Relaxed crystal structures

MoSi (P4/nmm), relaxed in PBEsol:
{"group": "P4/nmm", "origin": 2, "cell": {"a": 3.163, "c": 5.506}, "sites": [["Mo", "2c", 0.25, 0.25, 0.1476], ["Si", "2c", 0.25, 0.25, 0.626]]}
